Relaxed structures from a DFT study of H on N's site in free-standing monolayer h-BN

They can include metastable forms and reference structures, such as a clean host or a free molecule. Learned potentials proposed many of the starting structures, and made any amorphous part.

A slab (B81HN80, charge -2), relaxed in r2SCAN+rVV10:
162
Lattice="22.4948 0 0 -11.2474 19.4811 0 0 0 16" pbc="T T F"
N -2.485 5.779 7.049
N 0 5.816 7.023
N 2.485 5.779 7.049
B -1.25 6.521 7.029
B 1.25 6.521 7.029
N -1.25 7.961 7.03
N 1.25 7.961 7.03
B -2.5 8.673 7.043
B 0 8.68 7.033
B 2.5 8.673 7.043
N 0 10.121 7.041
B 7.467 0.001 7.149
B 9.988 0.001 7.134
B 12.507 0.001 7.134
B 15.028 0.001 7.149
N 7.456 1.442 7.142
N 9.985 1.442 7.131
N 12.51 1.442 7.131
N 15.039 1.442 7.142
B -1.014 2.189 7.118
B 1.015 2.189 7.118
B 6.186 2.155 7.142
B 8.721 2.156 7.129
B 11.247 2.157 7.126
B 13.774 2.156 7.129
B 16.309 2.155 7.141
N -1.211 3.627 7.078
N 1.211 3.627 7.078
N 3.699 3.594 7.1
N 6.213 3.597 7.116
N 8.73 3.598 7.117
N 11.247 3.598 7.117
N 13.765 3.598 7.116
N 16.282 3.597 7.116
N 18.796 3.594 7.1
B -2.465 4.33 7.079
B 2.465 4.33 7.079
B 4.96 4.313 7.094
B 7.473 4.314 7.108
B 9.989 4.315 7.11
B 12.506 4.315 7.11
B 15.022 4.314 7.108
B 17.535 4.313 7.094
B 0 4.388 7.056
N 4.978 5.76 7.075
N 7.483 5.758 7.092
N 9.992 5.757 7.101
N 12.503 5.757 7.101
N 15.012 5.758 7.092
N 17.517 5.76 7.075
B -3.735 6.494 7.057
B 3.736 6.494 7.057
B 6.232 6.48 7.08
B 8.739 6.477 7.093
B 11.247 6.476 7.099
B 13.756 6.477 7.093
B 16.263 6.48 7.08
N -3.743 7.94 7.05
N 3.744 7.94 7.05
N 6.24 7.926 7.073
N 8.742 7.921 7.091
N 11.247 7.919 7.097
N 13.753 7.921 7.091
N 16.255 7.926 7.074
B 7.493 8.645 7.085
B 9.995 8.64 7.098
B 12.5 8.64 7.098
B 15.002 8.645 7.085
B -4.994 8.656 7.064
B 4.995 8.656 7.064
N -4.997 10.101 7.071
N -2.501 10.115 7.051
N 2.501 10.115 7.05
N 4.997 10.101 7.071
N 7.495 10.089 7.093
N 9.996 10.083 7.11
N 12.499 10.083 7.11
N 15 10.089 7.093
B -3.752 10.831 7.067
B -1.251 10.839 7.052
B 1.251 10.839 7.052
B 3.752 10.831 7.067
B 6.248 10.818 7.089
B 8.747 10.807 7.113
B 11.247 10.803 7.125
B 13.748 10.807 7.113
B 16.247 10.818 7.09
N 8.747 12.25 7.138
N 13.748 12.25 7.138
N -6.25 12.261 7.108
N -3.753 12.275 7.084
N -1.251 12.281 7.07
N 1.251 12.281 7.07
N 3.753 12.275 7.083
N 6.25 12.261 7.108
B -5.004 12.992 7.106
B -2.503 13 7.086
B 0 13.002 7.079
B 2.503 13 7.086
B 5.004 12.992 7.106
B 7.501 12.978 7.137
B 14.994 12.978 7.138
N -5.007 14.436 7.129
N -2.505 14.443 7.105
N 0 14.445 7.097
N 2.505 14.443 7.105
N 5.008 14.436 7.129
B -3.759 15.161 7.125
B -1.253 15.164 7.107
B 1.253 15.164 7.107
B 3.759 15.161 7.125
N -3.765 16.605 7.141
N -1.255 16.607 7.122
N 1.255 16.607 7.122
N 3.765 16.605 7.141
B -2.512 17.324 7.134
B 0 17.325 7.126
B 2.512 17.324 7.133
N -2.518 18.767 7.139
N 0 18.767 7.132
N 2.519 18.767 7.139
B 4.944 0.001 7.197
B 17.551 0.001 7.197
N 2.322 1.439 7.218
N 4.913 1.442 7.171
N 17.582 1.442 7.171
N 20.173 1.439 7.218
B 3.626 2.149 7.161
B 18.869 2.149 7.161
N 11.247 12.245 7.16
B 9.998 12.967 7.175
B 12.497 12.967 7.175
N -7.503 14.421 7.17
N 7.503 14.421 7.17
N 9.998 14.407 7.235
N 12.497 14.407 7.235
B 8.754 15.137 7.229
B 13.741 15.137 7.229
B -6.26 15.155 7.165
B 6.26 15.154 7.165
N -6.269 16.599 7.196
N 6.269 16.599 7.195
B -5.022 17.323 7.169
B 5.022 17.323 7.169
N -5.037 18.766 7.168
N 5.037 18.766 7.168
B 11.247 15.124 7.301
N -8.759 16.576 7.289
N 8.759 16.576 7.289
B -7.525 17.319 7.26
B 7.525 17.319 7.259
N -7.553 18.766 7.274
N 7.553 18.766 7.274
N 11.247 16.554 7.437
B 10.005 17.284 7.446
B 12.49 17.284 7.446
B -8.824 19.477 7.396
B 8.824 19.477 7.396
N -10.01 18.709 7.651
N 10.01 18.709 7.651
B 11.247 19.315 8.089
H 0 0.637 8.977

A slab (B81HN80, charge -2), relaxed in HSE06:
162
Lattice="22.4557 0 0 -11.2278 19.4472 0 0 0 16" pbc="T T F"
N 0 5.803 7.049
B -1.248 6.509 7.046
N -3.737 7.926 7.049
N -1.248 7.945 7.041
B -2.496 8.658 7.045
B 0 8.664 7.047
B 9.97 0.002 7.142
B 12.486 0.002 7.142
N 9.968 1.441 7.139
N 12.488 1.441 7.136
N 15.013 1.441 7.149
B -1.031 2.192 7.148
B 1.032 2.193 7.15
B 8.707 2.153 7.14
B 11.228 2.154 7.131
B 13.75 2.153 7.133
B 16.279 2.152 7.15
N -1.211 3.62 7.098
N 1.213 3.621 7.106
N 3.694 3.589 7.133
N 6.203 3.591 7.137
N 8.716 3.592 7.126
N 11.228 3.593 7.118
N 13.741 3.592 7.115
N 16.253 3.591 7.119
N 18.762 3.589 7.116
B -2.466 4.326 7.094
B 2.467 4.326 7.108
B 4.955 4.307 7.121
B 7.462 4.308 7.123
B 9.973 4.308 7.114
B 12.484 4.308 7.108
B 14.994 4.308 7.105
B 17.502 4.307 7.101
B 0.001 4.379 7.077
N 7.471 5.749 7.106
N 9.976 5.748 7.102
N 12.481 5.748 7.093
N 14.985 5.749 7.084
N -2.482 5.77 7.062
N 2.482 5.77 7.08
N 4.971 5.751 7.101
N 17.485 5.751 7.075
B -3.731 6.484 7.06
B 1.249 6.509 7.057
B 3.732 6.484 7.084
B 6.223 6.47 7.099
B 8.724 6.467 7.1
B 11.228 6.466 7.094
B 13.732 6.467 7.083
B 16.233 6.47 7.073
N 1.249 7.945 7.053
N 3.738 7.926 7.076
N 6.23 7.913 7.092
N 8.728 7.908 7.096
N 11.228 7.906 7.09
N 13.728 7.908 7.077
N 16.226 7.913 7.062
B -4.986 8.642 7.055
B 4.987 8.642 7.085
B 7.48 8.63 7.097
B 9.979 8.626 7.098
B 12.478 8.626 7.087
B 14.976 8.631 7.071
B 2.497 8.658 7.065
N -4.989 10.084 7.06
N -2.496 10.097 7.05
N 0 10.102 7.054
N 2.497 10.097 7.071
N 4.989 10.083 7.091
N 7.483 10.072 7.105
N 9.979 10.066 7.11
N 12.477 10.066 7.099
N 14.974 10.072 7.078
B -3.745 10.813 7.061
B -1.249 10.82 7.057
B 1.249 10.82 7.067
B 3.745 10.812 7.087
B 6.238 10.799 7.106
B 8.732 10.789 7.119
B 11.228 10.785 7.12
B 13.724 10.789 7.1
B 16.218 10.8 7.077
N -6.239 12.241 7.096
N 6.239 12.24 7.125
N 8.732 12.229 7.146
N 13.724 12.229 7.127
N -3.746 12.253 7.078
N -1.249 12.26 7.073
N 1.249 12.26 7.083
N 3.746 12.253 7.102
B -4.995 12.97 7.099
B -2.499 12.977 7.085
B 0 12.979 7.086
B 2.499 12.977 7.101
B 4.996 12.97 7.124
B 14.968 12.956 7.128
N -4.999 14.412 7.125
N -2.501 14.418 7.105
N 0 14.42 7.104
N 2.501 14.418 7.119
N 4.999 14.411 7.147
B -3.752 15.135 7.125
B -1.251 15.138 7.112
B 1.251 15.138 7.118
B 3.752 15.135 7.141
N -3.758 16.576 7.146
N -1.253 16.578 7.128
N 1.253 16.578 7.132
B -2.507 17.295 7.14
B 0 17.295 7.133
B 2.508 17.295 7.146
N -2.514 18.735 7.148
N 0 18.735 7.14
N 2.514 18.735 7.149
B 4.936 0.001 7.214
B 7.454 0.002 7.161
B 15.002 0.002 7.16
B 17.52 0.001 7.213
N 2.319 1.44 7.243
N 4.906 1.441 7.193
N 7.444 1.441 7.156
N 17.551 1.441 7.186
N 20.138 1.439 7.239
B 3.625 2.148 7.187
B 18.832 2.148 7.177
B 6.178 2.152 7.161
N 11.228 12.224 7.156
B 9.981 12.945 7.179
B 12.476 12.945 7.169
B 7.488 12.956 7.151
N -7.49 14.397 7.165
N 7.49 14.396 7.186
N 9.981 14.382 7.24
N 12.475 14.382 7.232
B -6.249 15.129 7.163
B 6.249 15.128 7.182
B 8.738 15.11 7.24
B 13.718 15.11 7.228
N -6.258 16.571 7.2
N 3.758 16.576 7.157
N 6.258 16.571 7.214
B -5.013 17.294 7.176
B 5.013 17.294 7.185
N -5.028 18.735 7.18
N 5.029 18.735 7.183
B 11.228 15.097 7.301
N -8.743 16.548 7.294
N 8.743 16.547 7.303
B -7.511 17.289 7.268
B 7.512 17.289 7.277
N -7.54 18.734 7.289
N 7.54 18.734 7.292
N 11.228 16.526 7.438
B -8.807 19.441 7.413
B 8.808 19.441 7.412
B 9.987 17.252 7.456
B 12.47 17.252 7.453
N -9.991 18.674 7.664
N 9.992 18.675 7.664
B 11.228 19.279 8.093
H -0.001 0.658 8.959

A slab (B81HN80, charge +2), relaxed in HSE06:
162
Lattice="22.4557 0 0 -11.2278 19.4472 0 0 0 16" pbc="T T F"
B 7.503 0.001 8.02
B 9.988 0.002 8.016
B 12.475 0.003 8.005
B 14.961 0.003 7.992
H 0.158 1.342 7.987
N 2.515 1.422 8.004
N 5.006 1.438 8.018
N 7.494 1.442 8.022
N 9.984 1.443 8.016
N 12.474 1.444 8.003
N 14.963 1.445 7.988
N 17.447 1.443 7.975
N 19.932 1.425 7.97
B 1.401 2.212 7.998
B 3.795 2.169 8.014
B 6.264 2.166 8.023
B 8.745 2.166 8.021
B 11.228 2.166 8.01
B 13.71 2.168 7.996
B 16.186 2.173 7.982
B 18.638 2.186 7.973
B 20.901 2.34 7.975
N -1.245 3.638 7.98
N 1.233 3.582 8
N 3.748 3.598 8.018
N 6.244 3.603 8.026
N 8.737 3.604 8.022
N 11.227 3.605 8.011
N 13.717 3.607 7.996
N 16.207 3.609 7.983
N 18.698 3.614 7.976
B 2.527 4.336 8.012
B 5.013 4.331 8.024
B 7.498 4.329 8.026
B 9.984 4.328 8.018
B 12.469 4.33 8.004
B 14.951 4.334 7.991
B 17.43 4.345 7.982
B 0.015 4.362 7.994
B 19.904 4.379 7.981
N -2.504 5.781 7.991
N 0.004 5.764 8.002
N 2.497 5.755 8.018
N 4.995 5.762 8.028
N 7.489 5.764 8.028
N 9.981 5.766 8.019
N 12.473 5.767 8.006
N 14.964 5.769 7.995
N 17.456 5.773 7.989
B -1.252 6.505 8.001
B 1.262 6.498 8.014
B 3.758 6.489 8.025
B 6.25 6.489 8.029
B 8.738 6.488 8.024
B 11.226 6.488 8.014
B 13.713 6.491 8.002
B 16.2 6.497 7.995
B 18.689 6.509 7.994
N -3.747 7.932 8.002
N -1.246 7.925 8.009
N 1.253 7.921 8.02
N 3.747 7.92 8.028
N 6.242 7.924 8.03
N 8.735 7.925 8.024
N 11.227 7.927 8.015
N 13.72 7.928 8.006
N 16.213 7.93 8.001
B 2.506 8.649 8.026
B 5 8.647 8.03
B 7.492 8.646 8.027
B 9.982 8.646 8.019
B 12.472 8.647 8.011
B -2.499 8.655 8.009
B 0.005 8.652 8.017
B 14.963 8.65 8.005
B 17.456 8.655 8.004
N -4.991 10.088 8.01
N -2.493 10.085 8.015
N 0.005 10.082 8.021
N 2.501 10.082 8.027
N 4.995 10.083 8.028
N 7.489 10.085 8.025
N 9.982 10.086 8.018
N 12.476 10.086 8.011
N 14.97 10.087 8.008
B -6.24 10.806 8.01
B -3.743 10.808 8.014
B -1.244 10.808 8.019
B 1.254 10.807 8.024
B 3.75 10.806 8.027
B 6.244 10.804 8.025
B 8.736 10.802 8.019
B 11.229 10.802 8.013
B 13.722 10.803 8.01
N -6.235 12.245 8.012
N -3.739 12.244 8.017
N -1.242 12.243 8.021
N 1.254 12.243 8.024
N 3.749 12.244 8.023
N 6.244 12.246 8.02
N 8.737 12.246 8.014
N 11.231 12.245 8.01
N 13.725 12.245 8.01
B -7.481 12.957 8.011
B -4.985 12.962 8.015
B -2.49 12.965 8.019
B 0.006 12.965 8.022
B 2.501 12.965 8.022
B 4.996 12.963 8.018
B 7.49 12.96 8.013
B 9.984 12.957 8.009
B 12.479 12.955 8.008
N -7.479 14.402 8.01
N -4.984 14.403 8.016
N -2.489 14.405 8.02
N 0.007 14.405 8.02
N 2.502 14.406 8.017
N 4.997 14.406 8.011
N 7.493 14.408 8.005
N 9.986 14.407 8.003
N 12.48 14.404 8.005
B -8.722 15.106 8.006
B -6.227 15.115 8.013
B -3.734 15.122 8.018
B -1.24 15.125 8.02
B 1.253 15.125 8.017
B 3.747 15.123 8.011
B 6.241 15.118 8.004
B 8.738 15.114 7.999
B 11.234 15.106 8.001
N -8.721 16.559 8.004
N -6.228 16.562 8.014
N -3.735 16.565 8.019
N -1.241 16.566 8.018
N 1.254 16.567 8.013
N 3.749 16.568 8.004
N 6.245 16.568 7.994
N 8.743 16.573 7.99
N 11.237 16.568 7.995
B 12.496 17.243 7.997
B -7.463 17.266 8.009
B -4.974 17.28 8.017
B -2.484 17.285 8.019
B 0.006 17.287 8.014
B 2.497 17.286 8.006
B 4.988 17.282 7.995
B 7.482 17.271 7.988
B 9.988 17.258 7.989
N -9.953 18.725 7.995
N -7.468 18.72 8.009
N -4.979 18.726 8.019
N -2.487 18.727 8.019
N 0.005 18.728 8.012
N 2.498 18.729 8.001
N 4.992 18.729 7.988
N 7.489 18.728 7.979
N 9.994 18.755 7.982
B 11.263 19.306 7.987
B -8.682 19.42 8.003
B -6.206 19.443 8.016
B 6.219 19.444 7.98
B 8.709 19.418 7.976

A slab (B81HN80, charge +1, net moment 1 μB), relaxed in HSE06:
162
Lattice="22.4557 0 0 -11.2278 19.4472 0 0 0 16" pbc="T T F"
B 14.96 0 7.344
N 11.236 7.928 7.35
N 9.988 10.089 7.344
B 8.739 10.806 7.344
B 11.234 10.807 7.35
N 6.24 12.245 7.343
N 8.737 12.248 7.34
B 4.989 12.96 7.345
B 7.486 12.96 7.339
B 9.984 12.964 7.349
N 2.492 14.403 7.349
N 4.988 14.402 7.336
N 7.484 14.403 7.337
B 3.738 15.121 7.339
B 6.232 15.116 7.335
B 8.729 15.114 7.348
N 1.244 16.565 7.349
N 3.738 16.563 7.335
N 6.231 16.561 7.335
B 2.489 17.284 7.341
B 4.979 17.28 7.335
B 7.47 17.27 7.344
N 2.491 18.726 7.342
N 4.982 18.724 7.34
N 7.469 18.718 7.349
B 7.49 0.007 7.437
B 9.981 0.004 7.38
B 12.471 0.002 7.351
N 7.493 1.447 7.438
N 9.985 1.444 7.379
N 12.477 1.442 7.353
N 14.968 1.441 7.352
N 17.459 1.436 7.367
N 19.948 1.417 7.387
B 8.742 2.167 7.404
B 11.231 2.165 7.363
B 13.719 2.164 7.353
B 16.206 2.163 7.365
B 18.683 2.162 7.392
B 21.109 2.172 7.413
N 8.743 3.607 7.397
N 11.235 3.605 7.361
N 13.728 3.604 7.357
N 16.224 3.6 7.377
N 18.726 3.591 7.415
B 7.501 4.331 7.426
B 9.99 4.328 7.373
B 12.48 4.326 7.356
B 14.972 4.325 7.368
B 17.466 4.322 7.4
N 7.497 5.769 7.408
N 9.99 5.767 7.365
N 12.484 5.766 7.355
N 14.978 5.763 7.372
N 17.476 5.756 7.41
B -3.734 6.475 7.436
B 6.254 6.492 7.426
B 8.745 6.489 7.376
B 11.236 6.488 7.355
B 13.729 6.486 7.362
B 16.223 6.483 7.391
N -3.733 7.912 7.428
N 3.752 7.927 7.444
N 6.248 7.929 7.397
N 8.742 7.929 7.362
N 13.731 7.926 7.362
N 16.226 7.921 7.391
B -4.984 8.641 7.407
B -2.489 8.637 7.436
B 2.503 8.644 7.446
B 5.001 8.648 7.405
B 7.495 8.648 7.368
B 9.989 8.648 7.35
B 12.483 8.647 7.354
B 14.976 8.646 7.376
N -4.986 10.081 7.402
N -2.492 10.076 7.42
N 0.003 10.077 7.426
N 2.498 10.081 7.409
N 4.995 10.085 7.378
N 7.492 10.088 7.352
N 12.482 10.089 7.355
N 14.975 10.087 7.378
B -6.234 10.806 7.391
B -3.74 10.802 7.407
B -1.245 10.801 7.414
B 1.25 10.801 7.406
B 3.746 10.803 7.381
B 6.243 10.804 7.356
B 13.728 10.808 7.369
N -6.238 12.25 7.395
N -3.743 12.244 7.401
N -1.248 12.241 7.396
N 1.247 12.241 7.381
N 3.743 12.242 7.36
N 11.233 12.251 7.354
N 13.725 12.252 7.378
B -7.484 12.972 7.394
B -4.99 12.968 7.401
B -2.496 12.964 7.396
B -0.001 12.963 7.382
B 2.494 12.962 7.363
B 12.479 12.968 7.372
N -7.49 14.419 7.411
N -4.995 14.412 7.409
N -2.498 14.406 7.392
N -0.003 14.404 7.37
N 9.983 14.411 7.356
N 12.475 14.417 7.389
B -8.735 15.137 7.416
B -6.24 15.134 7.421
B -3.744 15.129 7.405
B -1.25 15.126 7.379
B 1.244 15.123 7.355
B 11.229 15.125 7.38
N -6.246 16.58 7.446
N -3.747 16.572 7.415
N -1.251 16.567 7.377
N 8.725 16.562 7.354
N 11.225 16.582 7.397
B -9.986 17.299 7.445
B -4.99 17.294 7.445
B -2.496 17.29 7.399
B -0.003 17.287 7.362
B 9.967 17.26 7.378
N -2.496 18.731 7.403
N -0.002 18.728 7.361
N 9.954 18.728 7.379
B 6.216 19.442 7.351
B 8.692 19.424 7.364
B 11.188 19.356 7.406
B 5 0.013 7.525
N 5.004 1.452 7.541
B 6.256 2.172 7.484
N -1.205 3.556 7.504
N 6.253 3.61 7.478
B -2.487 4.31 7.462
B 5.016 4.336 7.525
N -2.478 5.739 7.47
N 2.512 5.769 7.549
N 5.005 5.771 7.48
B -1.235 6.474 7.493
B 1.263 6.484 7.537
B 3.762 6.493 7.489
N -1.239 7.909 7.462
N 1.255 7.917 7.482
B 0.007 8.64 7.458
N -8.744 16.592 7.452
B -7.486 17.301 7.476
N -7.493 18.747 7.543
N -4.992 18.736 7.47
N -9.998 18.787 7.493
B 2.512 0.033 7.625
B 3.779 2.181 7.644
N 3.767 3.615 7.625
B 0.038 4.319 7.636
B 2.531 4.343 7.649
N 0.014 5.745 7.557
N 2.524 1.461 7.794
N 1.281 3.616 7.8
B 1.362 2.226 8.078
H 0.434 1.688 8.665

A slab (B81HN80, charge +1, net moment 1 μB), relaxed in HSE06:
162
Lattice="22.4557 0 0 -11.2278 19.4472 0 0 0 16" pbc="T T F"
H -0.002 0.944 7.34
B 11.227 19.321 7.932
N -9.985 18.697 8.213
N 9.984 18.697 8.217
N 11.228 16.545 8.393
B 9.98 17.251 8.371
B 12.475 17.251 8.365
N -7.507 18.73 8.447
B -8.754 19.423 8.372
B 8.753 19.422 8.377
B 4.977 0 8.502
B 7.477 0.004 8.541
B 14.978 0.004 8.547
B 17.479 0 8.509
N 2.434 1.433 8.502
N 4.962 1.444 8.525
N 7.471 1.445 8.548
N 14.985 1.445 8.55
N 17.493 1.444 8.526
N 20.021 1.433 8.503
B 3.728 2.166 8.54
B 16.229 2.164 8.55
B 18.727 2.166 8.539
N 9.98 14.395 8.535
N 12.475 14.395 8.528
B -6.241 15.124 8.544
B 8.733 15.111 8.528
B 11.228 15.103 8.489
B 13.722 15.111 8.515
N -8.736 16.555 8.461
N -6.246 16.569 8.512
N 6.246 16.569 8.527
N 8.735 16.555 8.472
B -7.492 17.279 8.466
B -4.997 17.289 8.528
B 4.996 17.289 8.541
B 7.491 17.278 8.478
N -5.006 18.733 8.524
N 5.006 18.733 8.533
N 7.507 18.73 8.456
B 9.977 0.005 8.556
B 12.478 0.005 8.558
N 9.976 1.445 8.558
N 12.48 1.445 8.559
B 1.306 2.247 8.592
B 6.227 2.164 8.551
B 8.727 2.163 8.561
B 11.228 2.163 8.564
B 13.728 2.163 8.56
B 21.149 2.247 8.591
N -1.234 3.63 8.616
N 1.234 3.63 8.62
N 3.727 3.602 8.588
N 6.227 3.602 8.577
N 8.727 3.602 8.576
N 11.228 3.602 8.575
N 13.728 3.602 8.572
N 16.228 3.602 8.571
N 18.728 3.602 8.581
B 4.991 4.328 8.596
B 7.483 4.323 8.588
B 9.979 4.322 8.584
B 12.476 4.322 8.581
B 14.972 4.324 8.581
B 17.465 4.328 8.587
B -2.511 4.353 8.608
B 0 4.375 8.637
B 2.511 4.353 8.615
N -2.495 5.777 8.629
N 2.494 5.777 8.639
N 4.986 5.764 8.622
N 7.482 5.761 8.608
N 9.979 5.761 8.6
N 12.476 5.761 8.595
N 14.974 5.761 8.597
N 17.469 5.764 8.608
B -3.751 6.498 8.625
B -1.254 6.51 8.647
B 3.75 6.498 8.638
B 6.24 6.486 8.623
B 8.733 6.482 8.611
B 11.228 6.481 8.603
B 13.722 6.482 8.602
B 16.216 6.486 8.609
N -3.744 7.931 8.635
N 6.237 7.923 8.636
N 8.732 7.92 8.623
N 11.228 7.919 8.614
N 13.724 7.92 8.612
N 16.219 7.924 8.619
B 7.487 8.643 8.632
B 9.981 8.64 8.619
B 12.475 8.64 8.613
B 14.969 8.643 8.616
B -4.995 8.651 8.627
B -2.5 8.659 8.644
B 4.995 8.651 8.645
N -4.991 10.088 8.625
N -2.497 10.094 8.641
N 4.991 10.088 8.645
N 7.485 10.082 8.632
N 9.98 10.079 8.618
N 12.475 10.079 8.612
N 14.971 10.082 8.614
B -6.24 10.806 8.614
B -3.746 10.813 8.627
B -1.249 10.817 8.642
B 1.249 10.817 8.649
B 3.746 10.813 8.645
B 6.24 10.806 8.634
B 8.733 10.799 8.62
B 11.228 10.797 8.608
B 13.722 10.799 8.606
N -6.239 12.246 8.599
N 6.239 12.246 8.62
N 8.733 12.24 8.603
N 11.228 12.237 8.588
N 13.723 12.24 8.59
N -3.745 12.252 8.613
N -1.249 12.254 8.628
N 1.248 12.254 8.636
N 3.744 12.252 8.632
B -4.993 12.969 8.595
B -2.497 12.974 8.612
B 0 12.975 8.624
B 2.497 12.974 8.625
B 4.993 12.969 8.615
B 7.486 12.96 8.599
B 9.98 12.953 8.578
B 12.475 12.953 8.571
B 14.969 12.96 8.581
N -7.487 14.402 8.55
N -4.994 14.41 8.571
N -2.498 14.414 8.592
N 0 14.415 8.605
N 2.498 14.414 8.604
N 4.994 14.41 8.591
N 7.487 14.402 8.568
B -3.746 15.131 8.571
B -1.249 15.134 8.59
B 1.249 15.134 8.596
B 3.746 15.131 8.587
B 6.241 15.125 8.562
N -3.75 16.574 8.552
N -1.25 16.575 8.573
N 1.25 16.575 8.578
N 3.749 16.574 8.565
B -2.499 17.293 8.558
B 0 17.293 8.57
B 2.499 17.293 8.566
N -2.503 18.734 8.55
N 0 18.734 8.56
N 2.503 18.734 8.556
N 0 5.787 8.651
B 1.253 6.51 8.652
N -1.249 7.938 8.653
N 1.249 7.938 8.66
N 3.744 7.931 8.651
B 0 8.662 8.658
B 2.5 8.659 8.656
N 0 10.095 8.653
N 2.496 10.094 8.654

A slab (B81HN80), relaxed in HSE06:
162
Lattice="22.4557 0 0 -11.2278 19.4472 0 0 0 16" pbc="T T F"
N 0 5.801 7.04
B -1.249 6.509 7.043
B 1.249 6.509 7.043
N -1.248 7.944 7.035
N 1.248 7.944 7.035
B -2.497 8.658 7.046
B 0 8.663 7.035
B 2.497 8.658 7.045
N 0 10.102 7.042
B 11.228 2.154 7.148
N -1.213 3.62 7.094
N 1.213 3.62 7.094
N 3.695 3.589 7.127
N 6.203 3.591 7.137
N 8.715 3.593 7.136
N 11.228 3.593 7.135
N 13.74 3.593 7.135
N 16.252 3.591 7.136
N 18.761 3.589 7.126
B -2.468 4.327 7.095
B 2.468 4.327 7.095
B 4.955 4.308 7.116
B 7.462 4.308 7.125
B 9.972 4.308 7.127
B 12.483 4.308 7.127
B 14.994 4.308 7.124
B 17.5 4.308 7.115
B 0 4.378 7.067
N 7.471 5.749 7.104
N 9.975 5.748 7.111
N 12.481 5.748 7.111
N 14.985 5.749 7.104
N -2.482 5.77 7.063
N 2.483 5.77 7.063
N 4.971 5.751 7.088
N 17.485 5.751 7.088
B -3.732 6.484 7.068
B 3.732 6.484 7.068
B 6.224 6.47 7.089
B 8.724 6.467 7.103
B 11.228 6.466 7.107
B 13.732 6.467 7.103
B 16.232 6.47 7.09
N -3.738 7.926 7.056
N 3.738 7.926 7.055
N 6.23 7.913 7.078
N 8.728 7.908 7.095
N 11.228 7.906 7.101
N 13.728 7.908 7.095
N 16.226 7.913 7.079
B -4.987 8.642 7.068
B 4.987 8.642 7.067
B 7.48 8.631 7.088
B 9.978 8.626 7.101
B 12.478 8.626 7.102
B 14.976 8.631 7.089
N -4.989 10.083 7.073
N -2.496 10.097 7.052
N 2.496 10.097 7.051
N 4.989 10.083 7.071
N 7.482 10.072 7.093
N 9.979 10.067 7.111
N 12.477 10.067 7.112
N 14.973 10.072 7.096
B -3.745 10.813 7.07
B -1.249 10.82 7.054
B 1.249 10.82 7.053
B 3.745 10.813 7.068
B 6.238 10.8 7.09
B 8.732 10.789 7.113
B 11.228 10.786 7.127
B 13.724 10.789 7.115
B 16.218 10.8 7.093
N -6.239 12.241 7.114
N 6.239 12.241 7.11
N 8.732 12.229 7.14
N 13.724 12.229 7.143
N -3.746 12.253 7.088
N -1.249 12.259 7.072
N 1.249 12.259 7.071
N 3.746 12.253 7.085
B -4.995 12.97 7.114
B -2.499 12.977 7.091
B 0 12.979 7.082
B 2.499 12.977 7.089
B 4.996 12.97 7.11
B 7.488 12.956 7.142
B 14.968 12.956 7.146
N -4.999 14.411 7.142
N -2.501 14.418 7.115
N 0 14.419 7.104
N 2.501 14.418 7.112
N 4.999 14.411 7.137
B -3.752 15.135 7.14
B -1.251 15.138 7.119
B 1.251 15.138 7.118
B 3.752 15.135 7.136
N -1.253 16.578 7.139
N 1.253 16.578 7.137
B 0 17.295 7.143
B 4.937 0.001 7.226
B 7.454 0.002 7.174
B 9.97 0.002 7.157
B 12.486 0.002 7.156
B 15.002 0.002 7.172
B 17.519 0.001 7.222
N 2.32 1.44 7.246
N 4.906 1.442 7.199
N 7.444 1.441 7.167
N 9.968 1.441 7.154
N 12.488 1.441 7.154
N 15.012 1.441 7.165
N 17.55 1.442 7.197
N 20.136 1.44 7.245
B 3.627 2.148 7.187
B 18.829 2.149 7.185
B -1.037 2.194 7.155
B 1.037 2.194 7.155
B 6.178 2.152 7.167
B 8.707 2.153 7.153
B 13.749 2.153 7.151
B 16.278 2.152 7.165
N 11.228 12.225 7.162
B 9.981 12.945 7.179
B 12.475 12.945 7.181
N -7.49 14.396 7.183
N 7.49 14.397 7.179
N 9.981 14.382 7.242
N 12.475 14.382 7.243
B -6.249 15.129 7.181
B 6.249 15.129 7.176
B 8.738 15.109 7.239
B 13.718 15.109 7.242
N -6.258 16.571 7.217
N -3.758 16.576 7.161
N 3.758 16.576 7.158
N 6.258 16.571 7.213
B -5.013 17.294 7.192
B -2.507 17.295 7.154
B 2.508 17.295 7.152
B 5.013 17.294 7.188
N -5.029 18.735 7.194
N -2.514 18.735 7.163
N 0 18.735 7.154
N 2.514 18.735 7.161
N 5.029 18.735 7.191
B 11.228 15.097 7.307
N -8.743 16.547 7.307
N 8.743 16.547 7.304
B -7.511 17.288 7.283
B 7.511 17.288 7.279
N -7.54 18.735 7.3
N 7.54 18.735 7.297
N 11.228 16.526 7.444
B -8.808 19.441 7.42
B 8.808 19.441 7.417
B 9.986 17.251 7.46
B 12.469 17.251 7.462
N -9.992 18.674 7.67
N 9.992 18.674 7.669
B 11.228 19.277 8.099
H -0.001 0.656 8.965
